Relaxed structures from a DFT study of Al(acac)(CH3) adsorbed on Ni(111)

They can include metastable forms and reference structures, such as a clean host or a free molecule. Learned potentials proposed many of the starting structures, and made any amorphous part.

A slab (AlC6H10Ni64O2, net moment 38.1 μB), relaxed in rev-vdW-DF2 with the first 32 atoms held:
83
Lattice="9.8909 0 0 -4.9455 8.5658 0 0 0 22.5" pbc="T T F"
Ni 0 0 6
Ni 2.473 0 6
Ni 4.946 0 6
Ni 7.418 0 6
Ni -1.236 2.141 6
Ni 1.236 2.141 6
Ni 3.709 2.141 6
Ni 6.182 2.141 6
Ni -2.473 4.283 6
Ni 0 4.283 6
Ni 2.473 4.283 6
Ni 4.946 4.283 6
Ni -3.709 6.424 6
Ni -1.236 6.424 6
Ni 1.236 6.424 6
Ni 3.709 6.424 6
Ni 0 1.428 8.019
Ni 2.473 1.428 8.019
Ni 4.946 1.428 8.019
Ni 7.418 1.428 8.019
Ni -1.236 3.569 8.019
Ni 1.236 3.569 8.019
Ni 3.709 3.569 8.019
Ni 6.182 3.569 8.019
Ni -2.473 5.71 8.019
Ni 0 5.71 8.019
Ni 2.473 5.71 8.019
Ni 4.946 5.71 8.019
Ni -3.709 7.852 8.019
Ni -1.236 7.852 8.019
Ni 1.236 7.852 8.019
Ni 3.709 7.852 8.019
Ni 1.237 0.714 10.022
Ni 3.712 0.707 10.015
Ni 6.196 0.709 10.012
Ni 8.67 0.716 10.029
Ni 0 2.871 10.05
Ni 2.47 2.853 10.022
Ni 4.947 2.85 10.015
Ni 7.425 2.866 10.039
Ni 1.213 4.987 10.05
Ni 3.71 4.997 10.021
Ni 0.011 7.138 10.001
Ni 2.486 7.135 10.017
Ni -1.245 4.987 10.063
Ni 6.202 4.988 10.067
Ni -2.464 7.123 10.059
Ni 4.978 7.124 10.061
Ni 0.011 0.007 12.035
Ni 2.474 0.021 12.035
Ni 4.96 0.037 12
Ni 1.237 2.144 12.027
Ni 3.692 2.133 12.016
Ni 6.167 2.107 11.991
Ni 8.661 2.113 12.019
Ni 2.46 4.272 12.014
Ni 4.896 4.26 11.993
Ni 1.292 6.443 11.997
Ni 3.709 6.423 12.021
Ni -1.149 6.474 12.009
Ni 2.487 8.564 12.022
Ni 6.172 6.415 12.143
Ni 7.369 4.22 12.188
Ni -0.024 4.312 12.206
O -0.654 6.321 14.041
C -1.685 4.138 14.088
C 6.85 4.627 14.148
C -0.475 4.951 14.087
Al -2.173 7.369 14.128
O -3.351 5.959 14.199
H -1.551 3.107 14.434
H 4.793 4.018 14.447
H 5.987 2.704 14.683
H 1.575 5.101 14.745
C 5.802 3.778 14.825
H 0.866 3.47 14.935
C 0.661 4.547 15.001
H 3.463 0.771 15.613
H 1.709 0.497 15.722
C -2.259 8.559 15.68
H 5.814 4.01 15.907
H 0.383 4.796 16.044
H -2.114 7.998 16.617

A slab (AlC6H10Ni64O2, net moment 38.3 μB), relaxed in rev-vdW-DF2 with the first 32 atoms held:
83
Lattice="9.8909 0 0 -4.9455 8.5658 0 0 0 22.5" pbc="T T F"
Ni 0 0 6
Ni 2.473 0 6
Ni 4.946 0 6
Ni 7.418 0 6
Ni -1.236 2.141 6
Ni 1.236 2.141 6
Ni 3.709 2.141 6
Ni 6.182 2.141 6
Ni -2.473 4.283 6
Ni 0 4.283 6
Ni 2.473 4.283 6
Ni 4.946 4.283 6
Ni -3.709 6.424 6
Ni -1.236 6.424 6
Ni 1.236 6.424 6
Ni 3.709 6.424 6
Ni 0 1.428 8.019
Ni 2.473 1.428 8.019
Ni 4.946 1.428 8.019
Ni 7.418 1.428 8.019
Ni -1.236 3.569 8.019
Ni 1.236 3.569 8.019
Ni 3.709 3.569 8.019
Ni 6.182 3.569 8.019
Ni -2.473 5.71 8.019
Ni 0 5.71 8.019
Ni 2.473 5.71 8.019
Ni 4.946 5.71 8.019
Ni -3.709 7.852 8.019
Ni -1.236 7.852 8.019
Ni 1.236 7.852 8.019
Ni 3.709 7.852 8.019
Ni 1.24 0.712 10.027
Ni 3.709 0.707 10.027
Ni 6.193 0.71 10.017
Ni 8.668 0.722 10.035
Ni 0.002 2.869 10.045
Ni 2.472 2.854 10.021
Ni 4.948 2.853 10.018
Ni 7.426 2.864 10.04
Ni 1.218 4.987 10.048
Ni 3.714 4.998 10.023
Ni -2.454 7.126 10.048
Ni 0.008 7.134 10.014
Ni 2.481 7.135 10.021
Ni 4.958 7.135 10.021
Ni -1.241 4.985 10.064
Ni 6.209 4.983 10.064
Ni 4.962 0.027 12.004
Ni 1.246 2.139 12.019
Ni 3.698 2.136 12.017
Ni 6.166 2.117 11.996
Ni 8.664 2.118 12.023
Ni 2.476 4.275 12.015
Ni 4.918 4.277 12.005
Ni -3.713 6.435 12.029
Ni 1.289 6.441 11.999
Ni 3.727 6.424 12.023
Ni -1.184 6.46 12.045
Ni -4.936 8.563 12.037
Ni 2.487 8.563 12.024
Ni 2.469 0 12.057
Ni 7.375 4.227 12.209
Ni -0.004 4.313 12.181
C -1.558 3.96 14.056
C -0.418 4.881 14.078
O -0.716 6.229 14.066
Al -2.374 7.064 14.175
H -1.31 2.914 14.289
C 6.986 4.334 14.419
H 6.295 2.276 14.594
H 5.01 3.524 14.703
H 1.616 5.189 14.735
O 6.631 5.569 14.718
H 1.046 3.499 14.889
C 6.052 3.285 14.961
C 0.752 4.554 14.978
H 3.176 0.748 15.27
H 1.463 0.359 15.547
C -2.469 8.498 15.509
H 0.456 4.756 16.025
H 6.136 3.296 16.063
H -2.219 8.102 16.507

A slab (AlC6H10Ni64O2, net moment 38.1 μB), relaxed in rev-vdW-DF2 with the first 32 atoms held:
83
Lattice="9.8909 0 0 -4.9455 8.5658 0 0 0 22.5" pbc="T T F"
Ni 0 0 6
Ni 2.473 0 6
Ni 4.946 0 6
Ni 7.418 0 6
Ni -1.236 2.141 6
Ni 1.236 2.141 6
Ni 3.709 2.141 6
Ni 6.182 2.141 6
Ni -2.473 4.283 6
Ni 0 4.283 6
Ni 2.473 4.283 6
Ni 4.946 4.283 6
Ni -3.709 6.424 6
Ni -1.236 6.424 6
Ni 1.236 6.424 6
Ni 3.709 6.424 6
Ni 0 1.428 8.019
Ni 2.473 1.428 8.019
Ni 4.946 1.428 8.019
Ni 7.418 1.428 8.019
Ni -1.236 3.569 8.019
Ni 1.236 3.569 8.019
Ni 3.709 3.569 8.019
Ni 6.182 3.569 8.019
Ni -2.473 5.71 8.019
Ni 0 5.71 8.019
Ni 2.473 5.71 8.019
Ni 4.946 5.71 8.019
Ni -3.709 7.852 8.019
Ni -1.236 7.852 8.019
Ni 1.236 7.852 8.019
Ni 3.709 7.852 8.019
Ni 1.237 0.716 10.03
Ni 3.713 0.709 10.022
Ni 6.194 0.71 10.022
Ni 8.666 0.714 10.034
Ni 2.471 2.856 10.024
Ni 4.949 2.854 10.017
Ni 7.422 2.861 10.036
Ni -1.24 4.975 10.039
Ni 3.708 4.996 10.027
Ni -2.486 7.137 10.017
Ni 0.024 7.147 9.985
Ni 2.486 7.131 10.029
Ni 0 2.869 10.051
Ni 1.207 4.985 10.068
Ni 6.204 4.99 10.071
Ni 4.972 7.12 10.073
Ni -1.199 6.472 11.888
Ni 0.009 0.004 12.037
Ni 2.484 0.012 12.038
Ni 4.948 0.011 12.028
Ni 1.241 2.145 12.021
Ni 3.7 2.139 12.017
Ni 6.166 2.115 11.996
Ni 8.66 2.112 12.018
Ni 2.46 4.28 12.021
Ni 4.911 4.269 12.001
Ni 1.252 6.444 12.021
Ni 3.708 6.422 12.035
Ni 2.478 8.563 12.031
Ni -0.031 4.329 12.245
Ni 7.4 4.255 12.168
Ni -3.689 6.424 12.168
C -1.456 4.08 14.041
C 7.08 4.627 14.125
Al -1.705 7.258 14.146
O -3.037 5.969 14.222
H -1.394 3.018 14.313
C -0.251 4.837 14.344
H 5.015 4.119 14.515
O -0.311 6.143 14.565
H 6.146 2.736 14.659
H 0.975 3.088 14.767
C 6.026 3.814 14.837
H 1.834 4.66 14.844
C 0.885 4.145 15.055
H 2.044 0.615 15.359
H 3.803 0.87 15.391
C 3.013 0.109 15.484
H 6.106 4.012 15.922
H 0.7 4.208 16.143
H -1.889 8.247 16.499

A slab (AlC6H10Ni64O2, net moment 38.2 μB), relaxed in rev-vdW-DF2 with the first 32 atoms held:
83
Lattice="9.8909 0 0 -4.9455 8.5658 0 0 0 22.5" pbc="T T F"
Ni 0 0 6
Ni 2.473 0 6
Ni 4.946 0 6
Ni 7.418 0 6
Ni -1.236 2.141 6
Ni 1.236 2.141 6
Ni 3.709 2.141 6
Ni 6.182 2.141 6
Ni -2.473 4.283 6
Ni 0 4.283 6
Ni 2.473 4.283 6
Ni 4.946 4.283 6
Ni -3.709 6.424 6
Ni -1.236 6.424 6
Ni 1.236 6.424 6
Ni 3.709 6.424 6
Ni 0 1.428 8.019
Ni 2.473 1.428 8.019
Ni 4.946 1.428 8.019
Ni 7.418 1.428 8.019
Ni -1.236 3.569 8.019
Ni 1.236 3.569 8.019
Ni 3.709 3.569 8.019
Ni 6.182 3.569 8.019
Ni -2.473 5.71 8.019
Ni 0 5.71 8.019
Ni 2.473 5.71 8.019
Ni 4.946 5.71 8.019
Ni -3.709 7.852 8.019
Ni -1.236 7.852 8.019
Ni 1.236 7.852 8.019
Ni 3.709 7.852 8.019
Ni 1.26 0.713 10.017
Ni 6.179 0.707 10.029
Ni 8.64 0.722 9.984
Ni 0.007 2.85 10.022
Ni 2.483 2.856 10.03
Ni 4.945 2.856 10.035
Ni 7.417 2.852 10.022
Ni -1.229 4.995 10.017
Ni 1.248 4.997 10.025
Ni 3.72 5.009 10.05
Ni 6.189 5.003 10.036
Ni 0.011 7.137 10.028
Ni 4.958 7.117 10.037
Ni 3.694 0.696 10.072
Ni -2.485 7.131 10.07
Ni 2.512 7.127 10.071
Ni -0.026 0.047 11.886
Ni 7.415 0.021 12.025
Ni 3.711 2.143 12.039
Ni 6.188 2.138 12.028
Ni -1.226 2.151 12.027
Ni 1.238 2.152 12.04
Ni -2.444 4.256 11.996
Ni 0.022 4.279 12.017
Ni 2.481 4.286 12.02
Ni 4.954 4.253 12.018
Ni -1.19 6.409 12.002
Ni 1.26 6.422 12.023
Ni 0.012 8.562 12.035
Ni -3.677 6.396 12.168
Ni 3.754 6.469 12.239
Ni -2.482 8.565 12.161
C 5.173 6.215 14.039
Al 0.467 0.825 14.148
C -3.365 6.768 14.127
O -3.144 8.108 14.239
H 5.114 5.152 14.307
C 3.965 6.965 14.344
H -1.3 6.261 14.518
H -2.429 4.874 14.648
O 4.017 8.272 14.563
H 2.747 5.211 14.765
C -2.311 5.952 14.835
H 1.879 6.778 14.834
C 2.829 6.268 15.051
H 1.632 2.768 15.362
H -0.132 2.992 15.393
C 0.671 2.245 15.485
H -2.394 6.14 15.921
H 3.008 6.336 16.14
H 0.634 1.815 16.5

A slab (AlC6H10Ni64O2, net moment 38.9 μB), relaxed in rev-vdW-DF2 with the first 32 atoms held:
83
Lattice="9.8909 0 0 -4.9455 8.5658 0 0 0 22.5" pbc="T T F"
Ni 0 0 6
Ni 2.473 0 6
Ni 4.946 0 6
Ni 7.418 0 6
Ni -1.236 2.141 6
Ni 1.236 2.141 6
Ni 3.709 2.141 6
Ni 6.182 2.141 6
Ni -2.473 4.283 6
Ni 0 4.283 6
Ni 2.473 4.283 6
Ni 4.946 4.283 6
Ni -3.709 6.424 6
Ni -1.236 6.424 6
Ni 1.236 6.424 6
Ni 3.709 6.424 6
Ni 0 1.428 8.019
Ni 2.473 1.428 8.019
Ni 4.946 1.428 8.019
Ni 7.418 1.428 8.019
Ni -1.236 3.569 8.019
Ni 1.236 3.569 8.019
Ni 3.709 3.569 8.019
Ni 6.182 3.569 8.019
Ni -2.473 5.71 8.019
Ni 0 5.71 8.019
Ni 2.473 5.71 8.019
Ni 4.946 5.71 8.019
Ni -3.709 7.852 8.019
Ni -1.236 7.852 8.019
Ni 1.236 7.852 8.019
Ni 3.709 7.852 8.019
Ni 1.24 0.714 10.023
Ni 6.187 0.711 10.026
Ni 8.658 0.715 10.033
Ni 0.005 2.854 10.024
Ni 7.421 2.853 10.028
Ni -1.23 4.993 10.026
Ni 1.24 4.992 10.027
Ni 3.709 4.992 10.025
Ni 6.186 4.99 10.024
Ni -2.465 7.137 10.023
Ni 0.003 7.136 10.027
Ni 2.474 7.135 10.032
Ni 4.95 7.136 10.028
Ni 3.715 0.729 10.058
Ni 2.492 2.845 10.068
Ni 4.936 2.842 10.058
Ni -1.234 2.141 12.039
Ni 1.214 2.139 12.025
Ni 6.205 2.134 12.017
Ni -2.467 4.282 12.02
Ni 0.006 4.278 12.049
Ni 2.462 4.301 12.032
Ni 4.953 4.29 12.005
Ni -3.705 6.422 12.019
Ni -1.233 6.418 12.019
Ni 1.237 6.423 12.036
Ni 3.714 6.429 12.022
Ni 0.018 8.549 12.017
Ni -2.475 8.555 12.004
Ni 2.48 8.562 12.033
Ni 4.944 8.558 12.023
Ni 3.729 2.129 12.243
Al 1.047 3.591 14.222
C 3.788 2.102 14.466
H 4.741 1.584 14.606
C 3.795 3.507 14.748
C 2.613 1.334 14.759
O 1.438 1.859 14.811
O 2.716 4.21 14.794
H 5.093 5.214 14.798
H -3.046 7.878 14.789
H 5.954 3.635 14.87
H -1.256 8.026 14.899
C 5.057 4.185 15.184
H -0.604 5.354 15.162
C -2.214 8.473 15.195
H -1.251 3.711 15.36
C -0.334 4.319 15.421
H 5.043 4.241 16.288
H -2.295 8.45 16.297
H 0.029 4.3 16.463
